Relaxed structures: amorphous Co86B9P5

A learned potential made each cell by melting and quenching, and DFT then relaxed it at 0 K.

A cell of the glass, with its volume free (9 B, 86 Co and 5 P atoms), relaxed in r2SCAN:
100
Lattice="10.1482 0 0 0 10.1482 0 0 0 10.1482" pbc="T T T"
Co 3.187 7.99 0.008
Co 7.117 6.729 0.065
Co 4.972 1.198 0.16
Co 4.709 3.806 0.297
Co 9.12 3.263 0.491
Co 8.144 8.737 0.539
Co 2.438 0.322 0.604
Co 8.796 1.061 0.751
B 2.693 3.698 1.044
Co 7.108 4.548 1.085
Co 0.858 4.768 1.143
Co 1.162 2.317 1.248
Co 3.132 5.68 1.377
Co 9.76 7.208 1.384
B 5.681 2.553 1.545
Co 6.74 0.361 1.565
Co 4.369 9.668 1.649
Co 3.555 2.114 1.811
Co 0.232 9.816 1.808
Co 5.499 5.862 1.876
P 4.126 7.554 2.076
Co 1.896 8.084 2.058
Co 6.274 8.213 2.091
B 9.432 2.404 2.334
B 8.172 9.041 2.436
Co 7.433 2.634 2.47
Co 9.091 4.653 2.471
Co 7.813 6.654 2.791
Co 4.761 3.902 2.978
Co 2.578 0.181 3.052
Co 2.252 4.046 3.073
Co 5.358 1.281 3.196
Co 0.796 6.237 3.218
Co 8.728 0.694 3.293
Co 0.843 1.853 3.456
Co 3.069 6.359 3.704
Co 6.93 4.687 3.774
Co 9.376 8.23 3.815
Co 4.256 8.854 3.953
B 0.49 4.437 4.141
Co 5.536 6.751 4.097
Co 6.894 9.414 4.128
P 0.602 9.9 4.058
Co 3.383 2.193 4.194
Co 9.04 3.127 4.319
Co 9.138 5.669 4.746
Co 7.088 1.869 4.774
Co 1.744 8.191 4.832
Co 1.536 3.114 5.247
Co 3.529 4.624 5.284
Co 4.946 0.701 5.389
Co 5.325 3.249 5.351
Co 7.466 7.099 5.403
Co 2.021 0.608 5.53
Co 9.626 1.163 5.617
Co 1.464 5.803 5.607
P 8.662 9.263 5.626
Co 3.735 7.119 5.785
Co 7.481 4.285 6.002
Co 5.694 8.51 6.054
Co 5.622 5.666 6.239
P 3.417 9.281 6.201
Co 9.866 7.403 6.268
B 8.318 2.492 6.355
Co 9.894 4.022 6.427
Co 7.095 0.413 6.563
Co 3.559 2.192 6.696
Co 1.101 1.91 7.323
Co 2.145 4.032 7.261
Co 0.184 9.67 7.275
Co 6.511 2.541 7.409
Co 8.218 6.051 7.459
Co 1.694 7.828 7.549
Co 7.924 8.535 7.56
Co 3.224 6.106 7.718
Co 4.489 4.121 7.776
Co 4.869 0.625 7.926
Co 0.549 5.682 7.938
B 6.072 9.13 7.926
Co 6.106 7.031 8.041
Co 4.128 8.369 8.034
Co 2.403 0.042 8.111
Co 8.879 1.629 8.08
Co 8.53 3.866 8.297
B 5.094 2.508 8.803
Co 6.487 4.743 8.819
Co 9.558 7.524 8.848
Co 7.041 0.362 9.09
Co 0.611 3.492 9.054
P 9.121 9.785 9.096
Co 2.966 2.256 9.226
Co 2.624 4.69 9.44
Co 0.644 1.107 9.47
B 3.901 9.821 9.514
Co 4.667 6.155 9.646
Co 6.939 2.571 9.936
Co 9.109 5.497 9.929
Co 5.676 8.747 9.936
Co 0.968 8.888 9.853
Co 1.354 6.566 9.978

A cell of the glass, with its volume free (9 B, 86 Co and 5 P atoms), relaxed in r2SCAN:
100
Lattice="10.1455 0 0 0 10.1455 0 0 0 10.1455" pbc="T T T"
Co 3.67 0.265 0.02
Co 8.119 2.592 0.01
Co 8.604 6.695 0.015
Co 2.65 8.293 0.034
Co 1.141 6.165 0.153
Co 9.257 0.493 0.306
Co 6.114 0.723 0.34
P 0.413 3.295 0.379
Co 2.52 4.11 0.722
Co 6.254 6.915 0.748
Co 1.729 1.673 0.779
Co 5.265 4.454 0.946
Co 3.837 6.392 0.959
B 6.313 2.666 1.132
Co 4.172 2.35 1.223
B 9.085 8.688 1.195
Co 7.59 4.5 1.263
Co 1.025 9.623 1.36
Co 9.995 4.956 1.728
Co 4.692 8.774 1.655
Co 7.247 9.225 1.671
Co 7.651 1.42 2.024
Co 0.296 7.49 2.046
Co 9.716 2.531 2.311
Co 8.136 6.737 2.292
Co 3.036 0.453 2.386
Co 1.988 5.727 2.4
Co 2.534 8.146 2.424
Co 5.458 0.833 2.705
B 1.051 0.999 2.755
Co 3.866 4.41 2.842
Co 6.034 5.652 2.809
Co 2.034 2.819 2.861
Co 9.307 10.081 2.862
Co 6.072 3.238 3.06
B 3.959 2.331 3.31
Co 6.233 8.037 3.343
B 9.9 6.082 3.442
Co 8.393 4.559 3.49
Co 4.098 6.865 3.52
Co 4.166 9.245 3.947
Co 1.182 9.388 4.022
Co 9.108 7.943 4.121
Co 0.895 4.416 4.203
Co 7.907 1.725 4.252
Co 1.453 6.977 4.322
B 2.826 5.4 4.369
Co 0.283 1.555 4.507
Co 2.709 1.073 4.634
Co 7.294 6.345 4.646
Co 6.5 10.017 4.614
Co 5.169 2.024 4.895
Co 5.045 5.046 4.914
Co 3.167 3.497 5.002
P 9.332 3.376 5.069
B 7.309 8.329 5.225
Co 7.076 3.641 5.326
Co 8.855 9.86 5.45
Co 9.529 5.934 5.483
B 3.536 6.61 5.467
Co 5.361 7.65 5.678
Co 2.81 8.533 5.758
Co 0.4 8.144 6.071
Co 4.67 10.049 6.063
Co 1.921 5.645 6.342
Co 1.291 2.771 6.379
Co 1.173 0.387 6.498
Co 6.707 1.476 6.491
Co 9.071 1.767 6.595
Co 6.666 5.478 6.641
Co 3.47 1.826 6.711
Co 8.369 7.683 6.768
Co 5.29 3.469 7.04
Co 9.778 4.229 7.055
Co 6.677 9.319 7.14
P 3.12 3.995 7.234
Co 4.462 5.934 7.161
Co 4.225 8.287 7.832
Co 9.455 9.69 7.845
P 3.068 0.058 7.893
Co 7.679 3.348 7.861
P 8.353 5.801 7.908
Co 1.714 8.392 7.882
Co 0.289 6.501 8.018
Co 5.161 0.834 8.257
Co 6.503 7.216 8.265
Co 7.672 0.976 8.526
Co 0.01 2.115 8.618
Co 1.455 4.3 8.637
Co 2.71 6.45 8.653
Co 3.087 2.35 9.069
Co 1.288 0.196 9.173
Co 4.093 4.579 9.16
Co 6.566 5.07 9.221
B 4.787 6.606 9.224
Co 5.763 2.814 9.308
Co 9.263 4.584 9.428
Co 7.818 8.884 9.469
Co 0.136 8.316 9.705
Co 5.44 8.794 9.66

A cell of the glass, with its volume free (9 B, 86 Co and 5 P atoms), relaxed in r2SCAN:
100
Lattice="10.1379 0 0 0 10.1379 0 0 0 10.1379" pbc="T T T"
Co 8.843 2.371 0.233
B 8.442 0.174 0.323
B 2.432 7.366 0.346
Co 7.383 4.592 0.432
B 5.397 5.557 0.535
Co 4.607 7.601 0.471
Co 3.329 5.409 0.708
B 6.763 2.703 0.944
Co 6.932 6.974 0.943
Co 9.653 4.818 1.092
Co 0.521 7.017 1.259
Co 8.516 8.571 1.342
Co 6.292 9.297 1.268
Co 5.037 1.489 1.478
Co 9.86 0.521 1.748
Co 2.168 1.054 1.671
Co 3.176 3.154 1.687
Co 1.726 8.951 1.751
Co 3.93 9.566 1.754
Co 0.49 2.746 1.897
Co 7.506 0.979 2.105
Co 5.575 3.88 2.179
Co 8.172 3.224 2.372
Co 5.253 6.137 2.454
Co 3.051 7.102 2.469
B 5.072 8.118 2.519
B 10.039 8.797 2.484
B 3.73 4.859 2.689
Co 1.697 4.954 2.686
Co 7.555 5.437 2.701
P 9.736 6.043 3.026
Co 6.991 7.771 3.342
Co 3.702 1.118 3.493
Co 6.067 2.174 3.635
Co 0.967 7.683 3.648
Co 8.511 9.532 3.622
Co 5.678 9.848 3.563
Co 1.703 2.282 3.802
Co 0.873 0.01 3.866
Co 9.204 1.66 3.929
Co 9.971 3.967 3.868
Co 3.057 9.082 4.025
Co 3.983 3.314 4.069
Co 4.711 7.425 4.418
Co 3.346 5.542 4.542
Co 5.785 4.792 4.591
Co 7.795 3.412 4.714
Co 8.49 5.758 4.857
B 2.595 7.299 4.906
Co 7.19 0.738 5.118
Co 0.81 5.941 5.091
P 6.658 6.722 5.274
Co 9.119 7.935 5.274
Co 1.826 3.938 5.494
Co 4.663 0.707 5.635
B 3.13 2.244 5.565
Co 2.252 0.463 5.732
Co 0.478 2.07 5.841
Co 6.095 8.79 5.796
Co 9.593 0.035 5.87
Co 1.199 8.379 5.985
Co 5.973 2.697 6.085
Co 3.948 4.036 6.35
Co 9.597 4.182 6.286
Co 3.634 8.382 6.431
Co 8.307 2.135 6.622
Co 4.988 6.249 6.675
Co 7.323 4.756 6.77
Co 2.448 6.116 6.771
P 7.842 9.396 6.916
Co 7.637 7.147 7.22
Co 10.065 6.386 7.268
Co 2.288 2.339 7.487
Co 6.201 0.503 7.565
P 1.184 4.388 7.698
Co 3.493 0.132 7.762
Co 1.059 0.199 7.803
Co 9.628 8.522 7.812
P 5.452 4.309 7.897
Co 4.68 2.172 8.031
Co 5.371 8.26 8.137
Co 10.008 2.612 8.18
Co 1.836 8.063 8.232
Co 8.762 0.64 8.474
Co 7.266 3.015 8.546
Co 3.241 4.326 8.665
Co 3.674 6.725 8.715
Co 9.073 4.686 8.807
Co 6.365 6.049 8.915
Co 7.391 8.833 9.236
Co 1.231 5.983 9.343
Co 4.887 9.999 9.643
Co 8.914 6.876 9.652
Co 3.238 1.818 9.813
Co 2.592 9.51 9.835
Co 6.747 1.135 9.856
Co 0.874 1.315 9.856
Co 0.113 9.093 9.941
Co 5.12 3.603 10.01
Co 1.442 3.65 10.103

A cell of the glass, with its volume free (9 B, 86 Co and 5 P atoms), relaxed in r2SCAN:
100
Lattice="10.1351 0 0 0 10.1351 0 0 0 10.1351" pbc="T T T"
Co 9.39 5.357 0.102
Co 5.166 8.445 0.109
B 1.801 0.483 0.32
Co 5.434 0.848 0.291
Co 4.921 3.374 0.311
Co 1.541 8.611 0.284
Co 7.189 4.285 0.403
Co 9.433 7.593 0.611
Co 0.661 1.972 0.693
Co 5.18 5.865 0.768
B 6.718 2.304 0.862
Co 7.319 8.77 0.899
Co 1.56 6.215 1.069
Co 9.524 9.957 1.176
Co 3.494 0.033 1.549
Co 8.65 2.446 1.611
Co 3.451 7.537 1.675
Co 3.254 4.61 1.753
B 5.766 7.495 1.848
Co 7.475 6.451 1.89
Co 0.663 4.147 1.996
Co 7.188 0.655 2.085
Co 2.659 2.319 2.196
P 8.507 4.506 2.182
Co 0.864 8.074 2.445
Co 1.336 0.238 2.46
Co 5.187 1.976 2.48
Co 5.925 4.25 2.463
Co 5.34 9.321 2.577
B 0.543 2.155 2.679
Co 9.772 6.223 2.849
Co 8.658 8.472 2.904
Co 4.652 6.343 3.273
Co 9.161 0.782 3.387
Co 2.163 6.041 3.485
Co 2.78 8.753 3.521
Co 3.685 0.9 3.917
Co 7.285 2.704 3.897
Co 9.505 3.237 3.914
Co 3.943 3.777 3.856
Co 1.699 3.643 4.032
Co 6.622 7.501 3.963
Co 7.945 5.309 4.15
Co 6.514 0.39 4.372
Co 1.176 1.374 4.513
B 0.77 7.193 4.455
Co 5.853 4.845 4.72
Co 0.486 9.137 4.689
Co 4.717 8.827 4.799
B 3.655 5.611 4.889
Co 5.339 2.382 5.035
Co 0.101 5.32 4.959
P 8.381 9.489 4.975
Co 8.838 7.355 5.21
Co 2.664 7.484 5.533
Co 8.853 1.53 5.662
Co 2.607 9.845 5.712
Co 2.999 2.375 5.807
Co 4.988 6.783 5.778
Co 8.582 3.914 6.004
Co 2.076 5.065 5.984
Co 0.644 3.058 6.128
Co 4.764 0.521 6.187
Co 6.745 8.545 6.187
Co 4.364 4.311 6.4
Co 7.083 5.949 6.395
B 9.067 5.812 6.56
Co 0.601 7.103 6.647
Co 0.739 0.617 6.688
Co 6.553 3.402 6.688
Co 6.98 0.922 7.012
Co 9.084 9.267 7.103
Co 4.333 8.584 7.432
Co 3.411 6.216 7.506
Co 2.776 0.973 7.743
Co 2.597 3.731 7.842
Co 0.182 4.731 7.793
Co 1.927 8.712 7.782
P 8.988 1.487 7.881
Co 4.641 2.487 7.947
P 5.824 7.049 7.911
Co 8.749 7.091 8.131
P 5.257 0.308 8.35
Co 7.974 4.771 8.273
Co 0.962 2.302 8.423
Co 5.57 4.888 8.525
Co 6.867 8.949 8.547
B 0.135 8.271 8.716
Co 6.772 2.644 8.903
Co 1.143 6.493 8.935
Co 0.255 0.12 9.096
B 8.732 8.96 9.331
Co 9.121 3.047 9.444
Co 3.367 9.788 9.44
Co 3.291 7.357 9.494
Co 3.348 5.017 9.597
Co 7.076 6.65 9.721
Co 7.926 0.777 9.803
Co 2.983 2.204 9.901
Co 1.264 4.109 9.918
